Relaxed structures from a DFT study of an O vacancy in a stack of amorphous Al2O3 between Mo(110) electrodes with 6.2 more O per nm²

They can include metastable forms and reference structures, such as a clean host or a free molecule. Learned potentials proposed many of the starting structures, and made any amorphous part.

A periodic cell (Al66Mo80O112), relaxed in r2SCAN:
258
Lattice="10.3305 0 0 -0.961 10.8722 0 -0.2995 -0.2662 28.168" pbc="T T T"
Mo 1.602 2.41 0.001
Mo 9.365 2.938 0.026
Mo 6.506 3.837 0.041
Mo 4.081 4.495 0.013
Mo 8.787 5.798 0.025
Mo 0.975 7.772 0.002
Mo 6.857 1.098 0.129
Mo 4.247 1.647 0.093
Mo 1.048 5.239 0.107
Mo 3.403 9.914 0.088
Mo 0.795 10.588 0.082
Mo 3.585 7.202 0.176
Mo -0.46 9.549 2.12
Mo 7.264 10.151 2.122
Mo 2.926 0.697 2.217
Mo 0.28 1.369 2.234
Mo 7.942 1.996 2.222
Mo 2.674 3.412 2.183
Mo 7.688 4.767 2.195
Mo 2.425 6.118 2.222
Mo -0.227 6.86 2.227
Mo 7.449 7.499 2.171
Mo 4.837 8.141 2.197
Mo 5.306 2.7 2.268
Mo -0.001 4.059 2.252
Mo 5.066 5.428 2.261
Mo 2.155 8.856 2.262
Mo 4.616 10.806 2.255
Mo 9.402 0.35 4.412
Mo 1.485 2.388 4.449
Mo 3.882 4.424 4.448
Mo 6.288 6.467 4.417
Mo 0.99 7.841 4.415
Mo 8.666 8.53 4.434
Mo 0.751 10.542 4.448
Mo 6.803 1.022 4.47
Mo 4.139 1.696 4.464
Mo 9.164 3.094 4.455
Mo 6.537 3.72 4.465
Mo 1.226 5.136 4.455
Mo 8.911 5.796 4.468
Mo 3.634 7.158 4.454
Mo 6.043 9.193 4.459
Mo 3.419 9.86 4.463
Mo 2.687 3.388 6.648
Mo 5.058 5.409 6.629
Mo 7.477 7.535 6.623
Mo -0.454 9.556 6.617
Mo 2.962 0.661 6.714
Mo 0.287 1.39 6.66
Mo 7.985 2.009 6.716
Mo 5.374 2.671 6.685
Mo 0.023 4.09 6.707
Mo 7.703 4.775 6.683
Mo 2.428 6.109 6.659
Mo -0.238 6.834 6.715
Mo 4.857 8.112 6.706
Mo 2.206 8.819 6.714
Mo 7.237 10.22 6.742
Mo 4.659 10.794 6.788
Mo 8.813 5.944 8.765
Mo 6.14 6.203 8.791
Mo 0.969 7.964 8.808
Mo 9.679 0.475 8.872
Mo 4.205 1.614 8.857
Mo 1.573 2.354 8.9
Mo 9.215 3.3 8.906
Mo 6.636 3.573 8.929
Mo 3.938 4.254 8.851
Mo 1.338 5.107 8.855
Mo 8.749 8.746 8.898
Mo 6.038 8.796 8.946
Mo 0.898 10.527 8.881
Mo 3.54 9.692 8.973
Mo 3.567 7.088 9.064
Mo 6.867 1.088 9.157
O 7.483 7.395 10.045
O -0.31 4.978 10.127
O 7.133 10.308 10.138
O 2.629 1.12 10.22
O 1.721 6.658 10.233
O 5.017 0.344 10.269
O -0.047 2.155 10.285
O 2.316 3.842 10.255
O 4.585 5.69 10.259
O 4.535 8.483 10.534
O 6.521 4.194 10.96
Al 0.23 6.527 11.374
O 7.285 1.462 11.475
Al 3.713 0.369 11.605
Al 2.74 3.235 11.828
Al 5.283 5.146 11.84
Al 7.591 7.242 11.818
Al 8.167 -0.027 11.88
Al -0.077 2.163 12.062
Al 7.306 3.082 12.067
O 8.921 6.194 12.141
O 0.445 8.197 12.102
O 9.88 0.439 12.249
O 4.009 2.055 12.174
O 5.918 6.781 12.306
O 8.02 8.907 12.31
Al 4.612 8.144 12.399
O 1.298 10.462 12.37
O 8.999 3.35 12.539
Al -0.393 9.788 12.469
O 3.671 4.591 12.637
O 3.693 9.918 12.628
O 0.888 5.488 12.692
O 3.071 7.306 12.72
Al 2.012 8.824 12.815
O 1.413 2.722 12.892
O 6.074 3.817 13.318
Al 9.569 4.891 13.361
Al 2.481 5.772 13.389
O 6.578 10.533 13.576
Al 4.69 2.654 13.687
Al 7.771 9.314 14.06
Al 4.784 10.449 14.085
O 5.066 8.578 14.154
O 5.628 1.354 14.313
O -0.815 9.615 14.275
O 8.157 5.356 14.412
O 1.745 8.641 14.535
Al 1.735 3.209 14.764
O 0.075 4.064 14.793
O 3.384 2.481 14.881
Al 6.778 4.327 14.924
O 2.255 5.088 15.021
O 7.421 7.94 15.05
O 7.996 3.047 15.432
O -0.17 6.956 15.42
Al 0.177 8.73 15.474
O 5.894 5.852 15.647
Al 8.423 6.593 15.588
Al 5.632 7.71 15.646
O 3.712 10.481 15.584
Al 2.851 9.023 15.859
Al 4.702 1.47 15.982
O 5.566 3.381 16.099
Al 0.829 5.601 16.113
O 0.976 2.319 16.232
Al 9.616 3.177 16.249
O 3.917 7.718 16.349
O 1.392 9.309 16.797
Al 7.123 2.642 16.926
O 6.363 9.141 17.001
O 9.242 9.136 16.986
O 6.185 1.13 17.109
O -0.416 4.732 17.143
Al 5.588 4.966 17.228
O 8.118 6.673 17.309
O 1.734 6.433 17.444
O 3.506 1.37 17.481
O 8.782 2.142 17.592
Al 1.77 1.718 17.675
Al 7.806 8.369 17.668
O 7.148 4.265 17.776
Al 3.586 6.714 17.778
O 3.878 4.831 17.916
Al 5.74 10.515 17.934
Al 0.233 9.601 18.012
O 5.441 6.65 18.113
Al 8.706 5.279 18.477
O 1.155 0.348 18.629
O 4.252 9.913 18.639
Al 4.21 0.495 18.861
O 1.71 2.992 18.934
Al 1.155 6.855 19.084
O 7.579 0.357 19.334
Al 8.49 1.968 19.323
Al 2.989 4.175 19.257
O 2.996 7.592 19.288
O -0.509 6.43 19.474
O 7.583 8.234 19.464
O 0.354 8.614 19.45
Al 6.291 6.887 19.62
O 9.299 3.829 19.69
O 7.485 5.684 19.891
O 2.204 10.342 19.867
O 5.132 1.356 20.012
O 2.067 5.496 20.035
O 7.158 2.82 20.204
Al 0.462 3.06 20.186
Al 3.423 9.114 20.187
O 9.959 1.465 20.345
Al 9.177 7.94 20.381
Al 0.559 10.654 20.451
O 3.843 3.535 20.663
O 4.98 6.67 20.794
Al 6.504 0.42 20.857
Al 7.799 4.327 20.907
Al 5.503 2.833 21.007
Al 3.192 6.547 20.974
O 4.72 9.703 21.267
O -0.872 9.799 21.259
O 2.607 8.084 21.683
Al 9.46 0.526 21.846
O 2.019 0.727 21.81
O 1.147 3.513 21.791
O 6.179 4.415 21.891
O 6.936 10.547 21.922
O 6.122 1.639 22.22
Al 2.924 3.765 22.228
O 8.949 4.725 22.242
O 9.032 7.537 22.166
O 3.466 5.469 22.416
O 8.864 2.178 22.454
Al 5.322 5.921 22.475
Al 5.854 9.301 22.582
Al -0.319 3.451 22.815
O 6.084 7.58 22.872
Al -0.999 9.168 23.117
Al 2.948 0.823 23.237
O 3.637 2.509 23.248
Al 7.322 2.328 23.318
Al 8.985 6.134 23.254
Al 2.192 8.494 23.339
O -0.106 0.136 23.429
O 2.829 10.115 23.711
O 0.498 8.531 23.858
O 0.067 5.77 24.271
O 5.168 5.776 24.33
O 7.951 8.972 24.315
O 5.544 9.616 24.325
O 0.135 3 24.413
O 7.652 6.081 24.386
O 7.46 1.125 24.608
O 2.528 7.262 24.594
Al 6.746 7.625 24.606
Al 0.4 1.213 24.765
O 2.149 1.256 24.784
O 2.554 4.29 24.853
Al 6.502 4.657 24.97
Al 3.515 5.809 25.031
Al 4.04 10.223 25.055
Al 7.259 10.482 25.148
Al 3.493 2.632 25.164
Al 0.7 7.242 25.215
O 4.792 1.059 25.431
Al 0.818 4.428 25.356
Al 6.243 2.087 25.536
O 5.12 3.499 25.628
O 9.743 0.348 25.934
O 6.601 7.73 26.44
O 1.183 5.949 26.462
O -0.361 8.069 26.462
O 4.046 9.259 26.511
O 0.329 3.464 26.85
O 7.002 4.964 26.774
O 4.055 5.847 26.753
O 6.609 10.437 26.874
O 7.255 2.321 26.976
O 2.957 2.642 26.958
Mo 5.866 6.333 27.949
Mo 8.372 7.925 27.889
Mo 9.316 0.232 27.998
Mo 5.658 8.913 27.977

A periodic cell (Al66Mo80O112), relaxed in r2SCAN:
258
Lattice="10.3305 0 0 -0.961 10.8722 0 -0.2995 -0.2662 28.168" pbc="T T T"
Mo 9.415 3.043 0.008
Mo 8.857 5.959 0.032
Mo 6.893 1.277 0.138
Mo 4.29 1.829 0.094
Mo 6.579 3.973 0.112
Mo 4.112 4.583 0.086
Mo 1.153 5.47 0.054
Mo 1.007 7.992 0.051
Mo 3.434 10.069 0.126
Mo 0.861 10.768 0.121
Mo 3.608 7.337 0.214
Mo -0.43 9.692 2.15
Mo 7.3 10.295 2.123
Mo 2.963 0.851 2.236
Mo 0.314 1.506 2.244
Mo 7.994 2.139 2.249
Mo 2.708 3.556 2.196
Mo 0.059 4.204 2.215
Mo 7.748 4.899 2.214
Mo 2.455 6.268 2.233
Mo -0.188 7 2.233
Mo 7.49 7.641 2.183
Mo 4.87 8.288 2.225
Mo 5.614 0.085 2.265
Mo 5.353 2.835 2.3
Mo 5.111 5.579 2.309
Mo 2.21 9.008 2.302
Mo 9.429 0.472 4.43
Mo 6.315 6.584 4.431
Mo 1.016 7.963 4.439
Mo 8.694 8.651 4.444
Mo 6.831 1.142 4.483
Mo 4.165 1.82 4.488
Mo 1.509 2.512 4.452
Mo 9.192 3.212 4.463
Mo 6.569 3.841 4.488
Mo 3.902 4.545 4.46
Mo 1.247 5.257 4.462
Mo 8.944 5.914 4.469
Mo 3.654 7.281 4.477
Mo 6.068 9.317 4.47
Mo 3.442 9.987 4.482
Mo 0.773 10.664 4.468
Mo 5.071 5.511 6.64
Mo 7.497 7.64 6.635
Mo -0.441 9.662 6.64
Mo 2.976 0.758 6.734
Mo 0.305 1.499 6.666
Mo 8.006 2.115 6.724
Mo 5.389 2.765 6.701
Mo 2.702 3.495 6.66
Mo 0.037 4.193 6.709
Mo 7.718 4.876 6.697
Mo 2.441 6.21 6.672
Mo -0.226 6.937 6.728
Mo 4.874 8.214 6.711
Mo 2.216 8.917 6.73
Mo 7.252 10.326 6.747
Mo 5.637 0.02 6.804
Mo 8.817 6.038 8.773
Mo 6.134 6.282 8.788
Mo 0.972 8.053 8.826
Mo 9.685 0.578 8.876
Mo 4.21 1.688 8.884
Mo 1.574 2.433 8.909
Mo 9.221 3.384 8.916
Mo 6.648 3.639 8.948
Mo 3.934 4.311 8.86
Mo 1.341 5.187 8.859
Mo 8.723 8.858 8.915
Mo 0.914 10.605 8.899
Mo 6.036 8.867 8.956
Mo 3.544 9.761 8.984
Mo 3.56 7.152 9.063
Mo 6.874 1.161 9.167
O -0.307 5.062 10.14
O 7.505 7.424 10.051
O 7.212 10.317 10.14
O 1.718 6.725 10.238
O 5.022 0.397 10.284
O 2.618 1.219 10.269
O -0.047 2.214 10.296
O 2.311 3.918 10.261
O 4.594 5.751 10.252
O 4.557 8.528 10.54
O 6.524 4.208 10.99
Al 0.226 6.527 11.382
O 7.304 1.449 11.496
Al 3.707 0.359 11.604
Al 2.766 3.196 11.783
Al 5.268 5.162 11.817
Al 7.595 7.244 11.818
Al 8.187 -0.042 11.897
Al -0.068 2.17 12.067
Al 7.313 3.076 12.075
O 0.436 8.197 12.104
O 4.029 2.032 12.184
O 8.917 6.204 12.178
O 9.893 0.447 12.28
O 5.923 6.782 12.305
O 8.036 8.91 12.307
Al 4.608 8.128 12.383
O 1.3 10.455 12.394
Al -0.392 9.786 12.485
O 9.007 3.35 12.553
O 3.683 4.576 12.61
O 3.686 9.887 12.63
O 0.881 5.489 12.701
O 3.071 7.28 12.687
Al 2.013 8.801 12.804
O 1.433 2.728 12.882
O 6.087 3.754 13.345
Al 9.563 4.896 13.367
Al 2.488 5.746 13.367
O 6.569 10.47 13.591
Al 4.71 2.605 13.684
Al 7.77 9.249 14.067
Al 4.769 10.38 14.087
O 5.032 8.513 14.164
O 5.609 1.279 14.317
O -0.82 9.565 14.3
O 8.144 5.286 14.432
O 1.747 8.556 14.521
Al 1.767 3.191 14.731
O 0.086 4.067 14.813
O 3.4 2.446 14.869
Al 6.777 4.253 14.942
O 2.273 5.047 15.001
O 7.41 7.838 14.998
O 8.009 2.982 15.437
O -0.198 6.866 15.434
Al 0.174 8.625 15.446
Al 8.392 6.514 15.618
Al 5.618 7.605 15.623
O 3.708 10.386 15.603
O 5.898 5.754 15.715
Al 2.844 8.915 15.865
Al 4.692 1.416 15.958
O 5.58 3.284 16.117
Al 0.8 5.492 16.091
O 0.993 2.291 16.184
Al 9.634 3.111 16.223
O 3.901 7.591 16.362
O 1.353 9.173 16.78
Al 7.151 2.513 16.913
O 6.202 1.023 17.048
O 6.281 8.873 16.968
O 9.154 8.986 17.041
O -0.424 4.616 17.199
Al 5.578 4.817 17.287
O 8.075 6.5 17.348
O 3.481 1.348 17.426
O 1.699 6.32 17.438
O 8.856 1.985 17.514
Al 1.749 1.669 17.624
Al 7.736 8.185 17.742
Al 5.652 10.32 17.735
Al 3.567 6.573 17.782
O 7.133 4.061 17.855
O 3.835 4.679 17.941
Al 0.195 9.448 18.001
O 5.411 6.444 18.241
O 1.116 0.244 18.487
O 4.135 9.924 18.503
Al 8.629 5.055 18.553
Al 4.131 0.491 18.816
O 1.724 2.868 18.99
Al 0.99 6.656 19.027
O 7.688 -0.024 19.059
Al 8.693 1.538 19.181
Al 2.988 4.076 19.338
O 3.066 7.52 19.268
O 0.301 8.376 19.389
O 7.54 7.966 19.534
O -0.635 6.214 19.569
O 9.258 3.607 19.738
Al 6.274 6.62 19.754
O 2.109 10.3 19.791
O 5.021 1.415 19.977
O 7.305 5.265 20.045
O 2.006 5.446 19.991
Al 3.401 9.103 20.068
O -0.142 1.269 20.295
O 7.449 2.049 20.328
Al 0.479 3 20.251
Al 1.435 -0.084 20.369
Al 9.143 7.803 20.397
Al 6.548 0.423 20.465
O 3.719 3.593 20.864
Al 7.739 3.808 20.941
Al 3.124 6.565 20.857
O 4.839 9.658 20.945
O 4.984 6.579 20.97
O -0.859 9.753 21.224
Al 4.923 2.4 21.537
O 2.67 8.154 21.636
O 2.082 0.758 21.737
Al 9.577 0.505 21.836
O 1.075 3.562 21.861
O 7.897 -0.091 21.965
O 6.404 3.316 22.137
O 8.883 7.518 22.184
O 5.757 0.885 22.302
O 8.987 2.151 22.338
O 8.735 4.647 22.313
O 3.234 5.678 22.42
Al 2.781 3.95 22.478
Al 5.496 9.829 22.599
Al 7.273 1.763 22.715
Al 4.815 6.539 22.747
Al -0.407 3.5 22.85
O 3.752 2.465 23.058
O 5.634 8.061 23.067
Al -1.049 9.167 23.084
Al 2.959 0.803 23.183
Al 8.757 6.106 23.242
Al 2.143 8.554 23.27
O 0.015 0.146 23.391
O 2.848 10.138 23.716
O 0.446 8.525 23.753
O -0.153 5.759 24.293
O 7.308 6.261 24.256
O 7.923 9.151 24.301
O 0.077 2.993 24.418
O 4.804 6.04 24.432
O 5.577 10.036 24.424
O 7.534 1.495 24.454
O 2.548 4.222 24.504
O 2.454 7.387 24.545
Al 6.628 7.982 24.606
Al 0.448 1.242 24.734
O 2.205 1.356 24.69
Al 8.19 -0.149 25.13
Al 3.585 2.66 25.071
O 5.411 3.595 25.065
Al 0.66 7.235 25.129
Al 3.983 10.354 25.141
Al 6.15 5.192 25.203
Al 0.778 4.391 25.292
Al 3.166 5.904 25.254
O 4.803 1.22 25.387
Al 6.31 2.165 25.519
O 9.729 0.479 25.884
O 1.479 5.829 26.144
O 6.56 7.885 26.413
O -0.268 8.026 26.427
O 4.04 9.336 26.528
O 3.084 2.852 26.833
O 6.957 5.131 26.785
O 4.094 5.849 26.805
O 7.56 -0.223 26.851
O 7.287 2.512 26.929
O 0.337 3.593 26.857
Mo 8.4 8.066 27.892
Mo 9.351 0.368 27.996
Mo 5.908 6.504 28.025
Mo 5.689 9.074 27.994
Mo 1.369 2.295 28.149

A periodic cell (Al66Mo80O112), relaxed in r2SCAN:
258
Lattice="10.3305 0 0 -0.961 10.8722 0 -0.2995 -0.2662 28.168" pbc="T T T"
Mo 9.485 2.964 0.013
Mo 4.166 4.493 0.044
Mo 1.209 5.392 0.045
Mo 8.89 5.863 0.019
Mo 1.034 7.902 0.034
Mo 6.991 1.189 0.11
Mo 4.372 1.745 0.069
Mo 6.645 3.84 0.1
Mo 3.494 9.974 0.062
Mo 0.944 10.676 0.13
Mo 3.641 7.245 0.184
Mo 7.342 10.205 2.142
Mo 5.66 -0.004 2.245
Mo 3.025 0.759 2.23
Mo 2.759 3.471 2.18
Mo 0.111 4.127 2.213
Mo 7.794 4.809 2.212
Mo 2.502 6.186 2.22
Mo -0.142 6.916 2.229
Mo 7.536 7.553 2.179
Mo 4.908 8.206 2.203
Mo -0.38 9.599 2.161
Mo 0.374 1.427 2.269
Mo 8.044 2.058 2.261
Mo 5.407 2.745 2.278
Mo 5.152 5.485 2.288
Mo 2.253 8.919 2.295
Mo 9.472 0.397 4.441
Mo 6.356 6.512 4.42
Mo 1.068 7.886 4.434
Mo 8.738 8.574 4.439
Mo 6.874 1.066 4.48
Mo 4.212 1.746 4.477
Mo 1.558 2.442 4.452
Mo 9.237 3.135 4.465
Mo 6.61 3.77 4.486
Mo 3.953 4.473 4.45
Mo 1.295 5.18 4.458
Mo 8.991 5.839 4.464
Mo 3.701 7.202 4.47
Mo 6.109 9.239 4.462
Mo 3.49 9.911 4.474
Mo 0.823 10.585 4.463
Mo 5.112 5.445 6.639
Mo 7.533 7.567 6.63
Mo -0.394 9.59 6.627
Mo 3.018 0.697 6.725
Mo 0.344 1.424 6.669
Mo 8.041 2.05 6.73
Mo 5.426 2.706 6.693
Mo 2.74 3.427 6.658
Mo 0.076 4.126 6.714
Mo 7.755 4.808 6.686
Mo 2.486 6.143 6.67
Mo -0.184 6.864 6.719
Mo 4.917 8.15 6.709
Mo 2.264 8.853 6.722
Mo 7.298 10.255 6.749
Mo 5.676 -0.04 6.798
Mo 8.86 5.973 8.771
Mo 6.179 6.225 8.797
Mo 1.016 7.986 8.816
Mo 9.711 0.485 8.881
Mo 4.234 1.644 8.869
Mo 1.599 2.375 8.904
Mo 9.251 3.321 8.911
Mo 6.677 3.606 8.937
Mo 3.976 4.272 8.858
Mo 1.375 5.132 8.86
Mo 8.806 8.754 8.901
Mo 0.933 10.546 8.889
Mo 6.082 8.831 8.954
Mo 3.586 9.717 8.981
Mo 3.604 7.114 9.066
Mo 6.896 1.099 9.15
O 7.506 7.427 10.047
O -0.273 5.005 10.143
O 2.647 1.144 10.226
O 1.752 6.679 10.244
O 7.126 10.36 10.153
O 5.037 0.368 10.283
O -0.022 2.173 10.299
O 2.343 3.864 10.259
O 4.608 5.716 10.263
O 4.579 8.508 10.545
O 6.538 4.223 10.975
Al 0.231 6.526 11.363
O 7.276 1.485 11.512
Al 3.708 0.374 11.6
Al 2.736 3.244 11.832
Al 5.28 5.158 11.842
Al 7.588 7.25 11.816
Al 8.149 -0.004 11.9
Al -0.086 2.178 12.07
Al 7.307 3.105 12.08
O 8.916 6.205 12.148
O 0.427 8.203 12.089
O 3.993 2.057 12.185
O 9.865 0.456 12.273
O 5.92 6.79 12.32
O 8.005 8.917 12.31
Al 4.611 8.147 12.393
O 1.284 10.468 12.37
Al -0.411 9.796 12.456
O 9 3.368 12.56
O 3.668 4.6 12.645
O 3.674 9.918 12.626
O 0.878 5.506 12.708
O 3.069 7.305 12.699
Al 2.002 8.821 12.783
O 1.401 2.746 12.906
O 6.056 3.808 13.326
Al 9.55 4.921 13.369
Al 2.475 5.782 13.392
O 6.55 10.52 13.592
Al 4.675 2.649 13.691
Al 7.743 9.295 14.062
Al 4.747 10.438 14.089
O 5.025 8.571 14.165
O 5.592 1.34 14.328
O -0.84 9.598 14.271
O 8.117 5.352 14.413
O 1.727 8.59 14.502
Al 1.718 3.22 14.76
O 0.051 4.101 14.828
O 3.358 2.475 14.884
Al 6.74 4.325 14.926
O 2.239 5.085 15.024
O 7.38 7.925 15.057
O -0.234 6.92 15.425
Al 0.154 8.666 15.401
O 7.96 3.061 15.455
Al 8.356 6.568 15.617
Al 5.584 7.688 15.646
O 3.652 10.464 15.588
O 5.865 5.83 15.675
Al 2.801 8.994 15.847
Al 4.644 1.464 15.976
O 5.529 3.374 16.1
Al 0.767 5.556 16.103
O 0.936 2.319 16.218
Al 9.58 3.171 16.26
O 3.861 7.685 16.343
O 1.299 9.253 16.747
Al 7.085 2.615 16.931
O 6.242 9.045 17.01
O 9.098 9.091 16.997
O 6.133 1.119 17.078
O -0.474 4.705 17.186
Al 5.525 4.909 17.252
O 8.038 6.601 17.345
O 1.665 6.417 17.425
O 3.447 1.415 17.488
O 8.758 2.1 17.578
Al 1.71 1.738 17.673
Al 7.695 8.295 17.702
Al 3.527 6.674 17.762
Al 5.619 10.466 17.85
O 7.058 4.171 17.877
O 3.795 4.797 17.942
Al 0.117 9.571 17.926
O 5.386 6.587 18.125
O 1.168 0.296 18.577
Al 8.635 5.193 18.551
O 4.087 10.007 18.567
Al 4.108 0.596 18.908
O 1.615 2.99 18.95
Al 1.077 6.858 19.046
O 7.527 0.249 19.217
O 2.943 7.621 19.233
Al 8.519 1.831 19.3
Al 2.882 4.186 19.299
O 0.303 8.67 19.439
O -0.59 6.448 19.477
O 7.494 8.137 19.505
Al 6.233 6.769 19.643
O 9.205 3.772 19.728
O 1.949 5.547 20.016
O 7.384 5.534 19.994
O 2.21 10.442 20.044
O 4.977 1.526 20.069
Al 3.406 9.145 20.118
Al 0.386 3.05 20.228
O -0.35 1.391 20.279
Al 0.493 10.48 20.345
Al 9.081 7.881 20.418
O 7.294 2.397 20.473
Al 6.457 0.621 20.662
O 3.562 3.597 20.784
O 4.883 6.605 20.754
Al 3.11 6.58 20.919
Al 7.555 4.096 20.983
O 4.806 9.749 21.056
O -0.936 9.665 21.289
Al 4.977 2.701 21.516
O 2.586 8.148 21.602
O 1.595 0.678 21.795
Al 9.864 0.507 21.874
O 0.982 3.563 21.867
O 5.93 4.265 21.954
O 6.984 10.617 22.04
O 8.921 7.425 22.191
O 5.969 1.4 22.33
Al 2.705 3.924 22.424
O 8.641 4.55 22.379
O 3.34 5.593 22.406
Al 5.813 9.228 22.391
O 9.011 1.986 22.531
Al 5.193 5.911 22.455
O 6.144 7.513 22.686
O 3.669 2.403 22.917
Al -0.461 3.434 22.906
Al 2.82 0.78 23.047
Al 7.53 1.209 22.989
Al 2.11 8.492 23.249
Al 9.223 9.031 23.15
Al 8.789 6.037 23.287
O -0.129 -0.013 23.591
O 2.686 10.134 23.573
O 0.422 8.417 23.775
O 5.297 9.348 24.099
O -0.063 5.638 24.24
O 4.971 5.994 24.363
O 7.451 6.081 24.413
O 7.851 8.933 24.366
O 0.087 2.914 24.463
O 2.612 4.154 24.47
O 2.495 7.35 24.527
Al 6.467 7.724 24.544
O 2.213 1.324 24.62
O 7.546 0.979 24.691
Al 0.495 1.178 24.802
Al 3.957 10.171 24.912
Al 3.645 2.532 24.992
O 5.527 3.399 25.025
Al 3.279 5.859 25.144
Al 0.708 7.132 25.128
O 4.812 1.044 25.186
Al 6.229 5.017 25.209
Al 0.869 4.309 25.288
Al 7.6 10.467 25.306
Al 6.3 1.904 25.64
O -0.32 0.306 26.062
O 1.546 5.76 26.122
O 6.53 7.736 26.415
O -0.253 7.91 26.416
O 4.093 9.38 26.459
O 4.148 5.753 26.745
O 3.167 2.734 26.781
O 6.973 5.001 26.826
O 7.435 2.433 26.895
O 0.423 3.505 26.863
O 6.779 10.442 26.907
Mo 8.406 7.916 27.867
Mo 5.912 6.398 28.01
Mo 5.704 8.954 27.976
Mo 9.433 0.271 28.126
Mo 1.456 2.22 28.154
